Relaxed structures: In0.3125Al0.6875Sb/In0.25Al0.4375Ga0.3125As0.0625Sb0.9375 on In0.625Al0.375Sb(001)

Each layer is strained to the substrate's lattice, and an alloy is one quasirandom cell.

Bulk In0.3125Al0.6875Sb, strained in its (001) plane (11 Al, 5 In and 16 Sb atoms), relaxed in r2SCAN+rVV10:
32
Lattice="9.0382 0 0 0 9.0382 0 0 0 12.3065" pbc="T T T"
Al 4.518 4.55 0.769
In 0.005 4.551 0.773
In 0.006 9.006 0.769
In 4.514 9.009 0.765
Sb 6.694 4.615 2.329
Sb 2.346 4.521 2.382
Sb 6.779 8.945 2.405
Sb 2.262 0.001 2.458
Al 2.274 2.276 3.911
In 6.766 2.279 3.917
Al 2.273 6.764 3.906
Al 6.765 6.762 3.911
Sb 4.528 6.779 5.406
Sb 9.03 6.767 5.384
Sb 0.086 2.268 5.481
Sb 4.433 2.26 5.503
Al 4.521 4.547 6.922
Al 9.036 4.545 6.918
Al 4.52 9.01 6.926
Al 9.035 9.009 6.922
Sb 6.767 0 8.438
Sb 6.778 4.519 8.416
Sb 2.259 4.614 8.364
Sb 2.268 8.943 8.387
In 2.277 2.272 9.937
Al 6.761 2.273 9.935
Al 2.274 6.765 9.935
Al 6.763 6.765 9.929
Sb 4.51 6.693 11.441
Sb 0.008 6.776 11.364
Sb 4.605 2.345 11.538
Sb 8.952 2.26 11.463

Bulk In0.25Al0.4375Ga0.3125As0.0625Sb0.9375, strained in its (001) plane (7 Al, 1 As, 5 Ga, 4 In and 15 Sb atoms), relaxed in r2SCAN+rVV10:
32
Lattice="9.0382 0 0 0 9.0382 0 0 0 12.0414" pbc="T T T"
In 0.009 0.009 0.733
Al 4.52 0.011 0.735
Al 4.627 4.497 0.813
Ga 8.952 4.498 0.779
As 6.774 4.43 2.155
Sb 2.267 4.516 2.211
Sb 2.361 0.002 2.31
Sb 6.687 0.088 2.259
Al 6.737 2.396 3.649
Al 2.298 2.289 3.739
In 6.733 6.659 3.664
Al 2.307 6.75 3.733
Sb 9.017 2.283 5.088
Sb 0.069 6.766 5.161
Sb 4.536 2.306 5.266
Sb 4.454 6.748 5.341
Al 4.517 0.018 6.784
In 9.034 0.021 6.771
In 0.013 4.506 6.798
Ga 4.504 4.511 6.802
Sb 6.679 4.52 8.328
Sb 2.358 4.515 8.356
Sb 2.334 9.034 8.384
Sb 6.7 9.037 8.357
Al 2.297 2.286 9.835
Ga 6.728 2.275 9.8
Ga 2.304 6.74 9.847
Ga 6.733 6.76 9.807
Sb 9.013 2.358 11.217
Sb 9.014 6.675 11.244
Sb 4.532 2.274 11.335
Sb 4.543 6.756 11.361

A superlattice of the two layers (27 Al, 2 As, 6 Ga, 15 In and 46 Sb atoms), relaxed in r2SCAN:
96
Lattice="9.0382 0 0 0 9.0382 0 0 0 36.5319" pbc="T T T"
In 0.015 0.021 0.747
In 4.502 0.023 0.742
In 0.044 4.513 0.816
Al 4.477 4.517 0.845
Sb 6.703 4.6 2.331
Sb 6.777 8.967 2.376
Sb 2.26 0.026 2.462
Sb 2.336 4.503 2.469
In 6.769 2.275 3.927
Al 2.27 6.786 3.92
Al 6.768 6.772 3.886
Al 2.271 2.261 3.966
Sb 4.538 6.787 5.402
Sb 9.02 6.777 5.385
Sb 0.074 2.264 5.507
Sb 4.445 2.257 5.525
Al 4.526 4.553 6.925
Al 9.031 4.552 6.923
Al 4.528 9.008 6.934
Al 9.029 9.007 6.932
Sb 6.77 0 8.444
Sb 6.778 4.522 8.428
Sb 2.26 4.615 8.364
Sb 2.267 8.945 8.38
In 2.275 2.268 9.936
Al 6.765 2.266 9.941
Al 2.273 6.771 9.927
Al 6.766 6.774 9.93
Sb 4.509 6.712 11.425
Sb 0.011 6.783 11.359
Sb 8.954 2.249 11.472
Sb 4.604 2.325 11.536
Al 4.522 4.556 13.024
In 0.002 4.555 13.067
In 0.017 8.994 13.094
In 4.507 9 13.098
Sb 2.365 4.532 14.629
Sb 6.677 4.627 14.596
Sb 6.785 8.924 14.73
Sb 2.257 9.024 14.812
Al 2.291 2.325 16.179
In 6.75 2.295 16.177
Al 2.289 6.709 16.23
Al 6.75 6.731 16.232
Sb 0.084 2.379 17.692
Sb 9.028 6.637 17.675
Sb 4.434 2.281 17.777
Sb 4.53 6.74 17.761
In 0.037 9.03 19.191
Al 4.493 9.035 19.185
Al 4.607 4.502 19.287
Ga 8.979 4.501 19.293
As 6.769 4.424 20.617
Sb 6.685 0.094 20.682
Sb 2.281 4.527 20.725
Sb 2.366 9.025 20.796
Al 6.734 2.387 22.103
In 6.729 6.669 22.113
Al 2.302 2.282 22.214
Al 2.311 6.753 22.233
Sb 9.013 2.28 23.548
Sb 0.058 6.767 23.63
Sb 4.542 2.298 23.731
Sb 4.466 6.749 23.816
Al 4.522 0.018 25.249
In 9.029 0.023 25.235
In 0.008 4.502 25.261
Ga 4.51 4.505 25.268
Sb 2.358 4.513 26.818
Sb 6.679 4.519 26.799
Sb 2.337 9.036 26.838
Sb 6.696 9.037 26.819
Al 2.3 2.281 28.295
Ga 6.725 2.27 28.259
Ga 2.305 6.745 28.304
Ga 6.73 6.765 28.271
Sb 9.011 2.345 29.666
Sb 9.014 6.687 29.698
Sb 4.533 2.27 29.799
Sb 4.542 6.763 29.828
In 0.004 0.012 31.249
Ga 8.945 4.495 31.244
Al 4.523 0.014 31.253
Al 4.628 4.497 31.31
As 6.789 4.435 32.635
Sb 2.247 4.511 32.673
Sb 2.358 0.012 32.821
Sb 6.686 0.087 32.789
Al 6.753 2.42 34.146
Al 2.281 2.313 34.232
In 6.749 6.642 34.179
Al 2.284 6.733 34.193
Sb 9.018 2.3 35.618
Sb 4.533 2.406 35.719
Sb 0.09 6.758 35.68
Sb 4.42 6.656 35.784
